Relaxed structures from a DFT study of these cases:
- HfCl4 adsorbed on a full inhibitor layer of acetic acid (bound by AcOH + OH* → C2H3O2* + H2O; 3.4 per nm²) on amorphous WO3 with 4.1 OH per nm² (a model of tungsten's native oxide)
- the reaction O-H* + HfCl4 → O-HfCl3* + HCl at a full inhibitor layer of acetic acid (bound by AcOH + OH* → C2H3O2* + H2O; 3.4 per nm²) on amorphous WO3 with 4.1 OH per nm² (a model of tungsten's native oxide)
- the reaction [C2H3O2]* + HfCl4 → Cl* + [C2H3O2]HfCl3 at a full inhibitor layer of acetic acid (bound by AcOH + OH* → C2H3O2* + H2O; 3.4 per nm²) on amorphous WO3 with 4.1 OH per nm² (a model of tungsten's native oxide)
- HfCl4 adsorbed on a full inhibitor layer of acetic acid (bound by AcOH + OH* → C2H3O2* + H2O; 3.4 per nm²), less one molecule per cell, on amorphous WO3 with 4.1 OH per nm² (a model of tungsten's native oxide)
- the reaction O-H* + HfCl4 → O-HfCl3* + HCl at a full inhibitor layer of acetic acid (bound by AcOH + OH* → C2H3O2* + H2O; 3.4 per nm²), less one molecule per cell, on amorphous WO3 with 4.1 OH per nm² (a model of tungsten's native oxide)
- the reaction [C2H3O2]* + HfCl4 → Cl* + [C2H3O2]HfCl3 at a full inhibitor layer of acetic acid (bound by AcOH + OH* → C2H3O2* + H2O; 3.4 per nm²), less one molecule per cell, on amorphous WO3 with 4.1 OH per nm² (a model of tungsten's native oxide)

They can include metastable forms and reference structures, such as a clean host or a free molecule. Learned potentials proposed many of the starting structures, and made any amorphous part.

A slab (C8Cl4H14HfO79W24), relaxed in r2SCAN+rVV10 with the first 41 atoms held:
130
Lattice="13 0 0 -6.5 11.2583 0 0 0 30" pbc="T T F"
O 9.265 6.312 6
O 4.03 7.802 6.834
O 5.083 1.396 6.901
O 6.802 7.093 6.995
W 8.525 6.497 7.505
O 9.619 2.319 7.848
W 5.19 7.299 7.954
O -4.59 11.031 8.09
O 8.461 4.839 8.161
O -3.351 7.589 8.39
W 5.209 1.922 8.495
O -0.436 8.037 8.541
O 4.078 3.421 8.591
O 6.772 2.964 8.651
O 0 2.267 8.779
O 4.562 5.848 8.786
O 1.914 5.646 9.039
W 8.707 3.062 9.056
O 5.324 8.605 9.173
O 6.236 0.538 9.312
O -2.498 9.727 9.434
O 3.776 1.086 9.534
O 7.17 6.813 9.628
W -1.751 8.041 9.59
W 3.143 4.679 9.686
W -3.952 10.958 9.659
O -5.116 9.355 10.006
O -2.032 6.262 10.066
O 8.383 1.628 10.191
O 9.856 3.882 10.182
O 2.038 3.284 10.321
W 0.402 2.379 10.408
O 1.269 0.734 10.642
W 6.707 8.163 10.662
O -0.513 4.042 10.75
W 7.045 0.512 11.014
O 11.819 1.503 11.228
O 2.555 7.682 11.188
O 1.342 10.29 11.179
O 3.686 5.254 11.291
O -0.996 8.367 11.286
O 5.693 9.821 11.312
W -1.934 4.945 11.444
O 5.272 7.302 11.645
O 5.383 0.165 11.741
O -3.487 10.374 11.768
O 9.258 5.762 12.033
O 7.781 7.916 12.197
W 5.11 11.23 12.202
O -1.002 6.106 12.443
W 3.57 7.038 12.388
O 3.232 1.689 12.502
O 7.256 1.679 12.492
O 3.456 10.984 12.686
O 0.6 2.765 12.831
O 10.607 3.75 12.794
W 3.868 0.175 12.916
W -0.71 8.164 13.154
O 1.011 8.693 13.269
W 8.763 6.833 13.381
O 2.323 6.041 13.535
O -2.668 7.685 13.464
O 3.591 8.454 13.573
O -1.344 9.696 13.66
O 6.08 11.245 13.663
O 7.208 6.018 14.038
O 4.624 5.851 14.068
O 5.284 0.979 14.175
W 6.816 1.88 14.312
O 6.138 3.506 14.266
O 8.67 2.815 14.401
O 2.691 3.457 14.373
W 2.355 9.759 14.411
O 1.389 11.251 14.355
W 0.741 3.189 14.52
O -3.73 10.977 14.48
O 9.654 5.425 14.588
W 10.183 3.694 14.683
O 10.96 1.815 14.76
O -0.841 4.066 14.774
O -0.412 7.171 14.819
O -4.686 8.217 14.938
W 3.153 5.131 15.007
O 3.903 10.483 15.34
O 0.476 1.726 15.485
W 6.226 5.286 15.462
W -4.658 9.878 15.604
W 11.73 0.459 15.689
O 1.324 4.691 15.772
O 1.733 8.992 15.791
O 6.657 10.424 16.022
O 4.522 4.459 16.051
C -0.73 7.129 16.086
H -1.591 9.077 16.126
O 7.022 1.624 16.187
H 0.631 5.383 16.177
O 7.474 4.472 16.283
O 2.866 6.537 16.401
H -2.691 7.709 16.431
O 10.142 3.678 16.587
O 6.021 6.674 16.567
C -1.691 8.112 16.615
O -0.249 6.248 16.807
O -0.613 11.084 16.895
C 6.822 0.561 17.035
O -3.833 9.861 17.08
O 11.388 0.933 17.285
H 8.833 0.233 17.61
C 3.103 6.699 17.667
H -1.578 8.23 17.689
H -0.663 3.382 17.806
C 10.217 3.685 17.909
H 2.055 8.516 17.914
C 7.876 0.472 18.084
O 4.061 6.135 18.236
H 1.193 7.091 18.441
C 2.177 7.567 18.434
C -1.412 3.788 18.482
Cl 5.312 9.103 18.505
H 8.007 1.438 18.572
O 9.22 3.643 18.609
H 7.72 3.982 18.588
H -1.203 4.85 18.632
Cl 8.367 7.035 18.607
Hf 6.018 6.879 18.704
H 1.12 10.963 18.809
Cl 6.416 4.159 18.982
H -1.383 3.283 19.444
H 2.549 7.707 19.444
Cl 5.626 6.746 21.02

A slab (C8Cl3H13HfO79W24), relaxed in r2SCAN+rVV10 with the first 41 atoms held:
128
Lattice="13 0 0 -6.5 11.2583 0 0 0 30" pbc="T T F"
O 9.265 6.312 6
O 4.03 7.802 6.834
O 5.083 1.396 6.901
O 6.802 7.093 6.995
W 8.525 6.497 7.505
O 9.619 2.319 7.848
W 5.19 7.299 7.954
O -4.59 11.031 8.09
O 8.461 4.839 8.161
O -3.351 7.589 8.39
W 5.209 1.922 8.495
O -0.436 8.037 8.541
O 4.078 3.421 8.591
O 6.772 2.964 8.651
O 0 2.267 8.779
O 4.562 5.848 8.786
O 1.914 5.646 9.039
W 8.707 3.062 9.056
O 5.324 8.605 9.173
O 6.236 0.538 9.312
O -2.498 9.727 9.434
O 3.776 1.086 9.534
O 7.17 6.813 9.628
W -1.751 8.041 9.59
W 3.143 4.679 9.686
W -3.952 10.958 9.659
O -5.116 9.355 10.006
O -2.032 6.262 10.066
O 8.383 1.628 10.191
O 9.856 3.882 10.182
O 2.038 3.284 10.321
W 0.402 2.379 10.408
O 1.269 0.734 10.642
W 6.707 8.163 10.662
O -0.513 4.042 10.75
W 7.045 0.512 11.014
O 11.819 1.503 11.228
O 2.555 7.682 11.188
O 1.342 10.29 11.179
O 3.686 5.254 11.291
O -0.996 8.367 11.286
O 5.694 9.825 11.321
W -1.934 4.934 11.463
O 5.27 7.304 11.644
O 5.374 0.183 11.737
O -3.485 10.363 11.766
O 9.284 5.791 12.01
O 7.769 7.894 12.2
W 5.117 11.234 12.218
W 3.572 7.041 12.382
O 7.289 1.642 12.511
O 3.205 1.671 12.511
O -0.994 6.113 12.459
O 3.465 10.981 12.71
O 10.592 3.764 12.8
W 3.863 0.164 12.917
O 0.532 2.747 12.862
W -0.709 8.158 13.133
O 1.001 8.671 13.299
W 8.778 6.824 13.378
O 2.272 6.066 13.506
O -2.658 7.678 13.493
O 3.585 8.449 13.579
O -1.341 9.695 13.634
O 6.093 11.233 13.677
O 7.257 5.847 13.948
O 4.568 5.822 13.992
O 5.287 0.996 14.161
W 6.838 1.854 14.339
O 2.62 3.437 14.297
O 6.186 3.501 14.281
O 1.397 11.24 14.409
O 8.661 2.806 14.496
W 0.695 3.189 14.544
W 2.389 9.76 14.453
O -3.73 10.93 14.48
O 9.633 5.431 14.597
O 10.966 1.807 14.765
W 10.178 3.708 14.751
O -0.879 4.092 14.784
O -0.442 7.183 14.884
O 8.231 8.184 14.865
W 2.996 5.11 14.98
W 6.053 5.347 15.264
O 3.923 10.465 15.366
O 0.466 1.73 15.533
W -4.675 9.825 15.584
W 11.749 0.47 15.708
O 1.273 4.722 15.747
O 1.761 8.952 15.809
O 4.411 4.431 15.922
O 5.954 6.924 16.089
C -0.505 7.355 16.141
H -1.18 9.379 16.081
O 6.672 10.42 16.059
O 6.897 1.638 16.227
H 0.418 5.676 16.383
O 2.926 6.517 16.413
O 10.192 3.711 16.597
O 6.885 4.669 16.701
C -1.096 8.543 16.766
O 5.196 0.315 16.859
O -0.077 6.433 16.913
O -3.81 9.709 17.03
H -2.092 8.273 17.129
C 6.066 1.078 17.171
O 11.413 0.926 17.306
C 3.468 6.755 17.576
H -0.51 8.833 17.636
Cl 8.981 6.572 17.84
H 3.243 8.81 17.924
C 10.155 3.439 17.96
O 4.428 6.104 18.021
H -0.729 3.454 18.116
Hf 6.625 6.312 18.092
H 1.795 7.871 18.261
O 9.181 2.947 18.431
C 2.878 7.874 18.356
C 6.398 1.537 18.544
H 6.419 2.626 18.577
C -1.594 3.862 18.641
H -1.529 4.951 18.602
H 7.411 1.221 18.794
Cl 6.313 8.541 18.828
H 5.677 1.136 19.251
H 3.205 7.817 19.39
H -1.607 3.523 19.672
Cl 6.546 5.02 20.041

A slab (C8H14O79W24), relaxed in r2SCAN+rVV10 with the first 41 atoms held:
125
Lattice="13 0 0 -6.5 11.2583 0 0 0 27.5" pbc="T T F"
O 9.265 6.312 6
O 4.03 7.802 6.834
O 5.083 1.396 6.901
O 6.802 7.093 6.995
W 8.525 6.497 7.505
O 9.619 2.319 7.848
W 5.19 7.299 7.954
O -4.59 11.031 8.09
O 8.461 4.839 8.161
O -3.351 7.589 8.39
W 5.209 1.922 8.495
O -0.436 8.037 8.541
O 4.078 3.421 8.591
O 6.772 2.964 8.651
O 0 2.267 8.779
O 4.562 5.848 8.786
O 1.914 5.646 9.039
W 8.707 3.062 9.056
O 5.324 8.605 9.173
O 6.236 0.538 9.312
O -2.498 9.727 9.434
O 3.776 1.086 9.534
O 7.17 6.813 9.628
W -1.751 8.041 9.59
W 3.143 4.679 9.686
W -3.952 10.958 9.659
O -5.116 9.355 10.006
O -2.032 6.262 10.066
O 8.383 1.628 10.191
O 9.856 3.882 10.182
O 2.038 3.284 10.321
W 0.402 2.379 10.407
O 1.269 0.734 10.642
W 6.707 8.163 10.662
O -0.513 4.042 10.75
W 7.045 0.512 11.014
O 11.819 1.503 11.228
O 2.555 7.682 11.188
O 1.342 10.29 11.179
O 3.686 5.254 11.291
O -0.996 8.367 11.286
O 5.7 9.825 11.311
W -1.933 4.949 11.436
O 5.273 7.309 11.643
O 5.381 0.164 11.747
O -3.487 10.377 11.769
O 9.265 5.745 12.024
O 7.784 7.899 12.192
W 5.115 11.227 12.21
O -1.003 6.102 12.445
W 3.575 7.038 12.381
O 3.227 1.686 12.521
O 7.234 1.688 12.499
O 3.462 10.969 12.68
O 10.603 3.736 12.78
W 3.866 0.17 12.927
O 0.593 2.745 12.862
W -0.729 8.154 13.16
O 0.995 8.684 13.273
W 8.75 6.803 13.376
O 2.308 6.003 13.48
O -2.679 7.664 13.468
O 3.565 8.425 13.592
O -1.363 9.687 13.662
O 6.076 11.217 13.681
O 4.619 5.806 14.003
O 7.204 5.952 13.984
O 5.268 0.97 14.198
W 6.8 1.883 14.329
O 6.149 3.5 14.348
O 8.666 2.809 14.425
W 2.318 9.741 14.429
O 1.39 11.252 14.354
O 2.66 3.417 14.461
O -3.759 10.949 14.482
W 0.735 3.147 14.554
O 9.644 5.403 14.6
W 10.192 3.671 14.652
O 10.939 1.778 14.762
O -0.859 4.033 14.788
O -0.426 7.173 14.829
O -4.719 8.19 14.912
W 3.076 5.167 14.995
O 3.883 10.446 15.35
W 6.077 5.476 15.431
O 0.452 1.68 15.515
W -4.704 9.845 15.588
W 11.707 0.426 15.696
O 1.273 4.716 15.743
O 1.659 9.008 15.806
O 4.481 4.583 16.08
C -0.719 7.157 16.107
O 6.609 10.357 16.05
O 7.041 1.657 16.211
H 0.604 5.412 16.187
O 2.882 6.64 16.185
O 5.918 6.982 16.203
H -1.556 9.116 16.155
H -2.677 7.756 16.396
O 7.334 4.681 16.47
O 10.19 3.642 16.588
C -1.682 8.144 16.625
O -0.227 6.294 16.838
O -0.368 11.022 16.991
C 6.921 0.657 17.126
H 8.099 4.922 17.111
O -3.885 9.79 17.07
O 11.37 0.875 17.303
H 4.088 8.465 17.474
C 2.923 6.677 17.561
C 10.195 4.313 17.727
H -1.594 8.24 17.702
H 8.891 0.777 17.904
O 9.294 5.099 17.994
H 2.426 8.674 18.021
C 3.3 8.024 18.083
H -0.737 4.257 18.157
O 2.676 5.704 18.214
C 7.863 0.846 18.27
C -1.679 3.995 18.641
H 7.738 1.848 18.684
H -1.661 2.917 18.811
H 7.687 0.093 19.034
H 3.612 7.925 19.119
H -1.779 4.541 19.574

A slab (C6ClH11O77W24), relaxed in r2SCAN+rVV10 with the first 41 atoms held:
119
Lattice="13 0 0 -6.5 11.2583 0 0 0 30" pbc="T T F"
O 9.265 6.312 6
O 4.03 7.802 6.834
O 5.083 1.396 6.901
O 6.802 7.093 6.995
W 8.525 6.497 7.505
O 9.619 2.319 7.848
W 5.19 7.299 7.954
O -4.59 11.031 8.09
O 8.461 4.839 8.161
O -3.351 7.589 8.39
W 5.209 1.922 8.495
O -0.436 8.037 8.541
O 4.078 3.421 8.591
O 6.772 2.964 8.651
O 0 2.267 8.779
O 4.562 5.848 8.786
O 1.914 5.646 9.039
W 8.707 3.062 9.056
O 5.324 8.605 9.173
O 6.236 0.538 9.312
O -2.498 9.727 9.434
O 3.776 1.086 9.534
O 7.17 6.813 9.628
W -1.751 8.041 9.59
W 3.143 4.679 9.686
W -3.952 10.958 9.659
O -5.116 9.355 10.006
O -2.032 6.262 10.066
O 8.383 1.628 10.191
O 9.856 3.882 10.182
O 2.038 3.284 10.321
W 0.402 2.379 10.408
O 1.269 0.734 10.642
W 6.707 8.163 10.662
O -0.513 4.042 10.75
W 7.045 0.512 11.014
O 11.819 1.503 11.228
O 2.555 7.682 11.188
O 1.342 10.29 11.179
O 3.686 5.254 11.291
O -0.996 8.367 11.286
O 5.707 9.827 11.31
W -1.933 4.95 11.438
O 5.267 7.309 11.64
O 5.378 0.174 11.747
O -3.492 10.375 11.766
O 9.261 5.733 12.006
O 7.776 7.885 12.183
W 5.129 11.227 12.213
W 3.574 7.031 12.378
O 7.223 1.702 12.504
O -1.006 6.102 12.457
O 3.221 1.675 12.555
O 3.477 10.96 12.679
O 10.606 3.733 12.778
W 3.865 0.153 12.93
O 0.594 2.757 12.87
W -0.735 8.149 13.166
O 0.991 8.654 13.29
W 8.745 6.782 13.365
O -2.703 7.673 13.439
O 2.301 6.008 13.486
O 3.571 8.418 13.593
O -1.361 9.695 13.645
O 6.094 11.214 13.682
O 4.609 5.79 13.992
O 7.186 5.925 13.954
O 5.273 0.95 14.213
W 6.809 1.849 14.342
O 1.398 11.234 14.296
O 8.669 2.786 14.424
O 6.16 3.462 14.408
W 2.346 9.741 14.426
O 2.649 3.429 14.498
O -3.742 10.907 14.493
W 0.729 3.161 14.56
O 9.628 5.394 14.579
W 10.188 3.663 14.653
O 10.949 1.775 14.763
O -0.869 4.037 14.796
O -0.532 7.251 14.883
O 8.247 8.16 14.882
W 3.073 5.186 15.008
O 3.9 10.445 15.342
W 6.08 5.493 15.425
O 0.456 1.69 15.518
W -4.693 9.797 15.586
W 11.726 0.429 15.7
O 1.248 4.75 15.742
O 1.676 9.03 15.812
O 4.483 4.608 16.088
H -1.189 9.423 16.1
O 6.642 10.364 16.062
H 0.59 5.434 16.173
O 2.884 6.66 16.19
O 5.902 7.018 16.153
C -0.553 7.365 16.193
O 7.348 4.751 16.476
Cl 7.111 1.516 16.609
O 10.17 3.652 16.579
C -1.071 8.609 16.811
O -0.176 6.422 16.888
H 8.126 4.968 17.117
O -3.845 9.679 17.051
O 11.396 0.876 17.303
H -2.036 8.385 17.268
H 4.206 8.406 17.506
C 2.944 6.693 17.571
H -0.394 8.91 17.608
C 10.208 4.343 17.709
O 9.317 5.138 17.979
H 2.542 8.729 17.972
H -0.713 4.266 18.08
C 3.367 8.026 18.088
O 2.682 5.721 18.219
C -1.645 4.036 18.598
H -1.643 2.963 18.801
H 3.629 7.931 19.138
H -1.71 4.61 19.516
